Relaxed crystal structures

CaGe4O9 (C2), relaxed in r2SCAN:
{"group": "C2", "cell": {"a": 6.226, "b": 13.027, "c": 4.788, "beta": 86.54}, "sites": [["Ca", "2b", 0, 0.677, 0.5], ["Ge", "2a", 0, 0.0894, 0], ["Ge", "2b", 0, 0.2564, 0.5], ["Ge", "4c", 0.28, 0.4642, 0.44], ["O", "2b", 0, 0.4878, 0.5], ["O", "4c", 0.2466, 0.3258, 0.5107], ["O", "4c", 0.1248, 0.1815, 0.2309], ["O", "4c", 0.752, 0.0794, 0.2193], ["O", "4c", 0.0673, 0.9715, 0.2486]]}
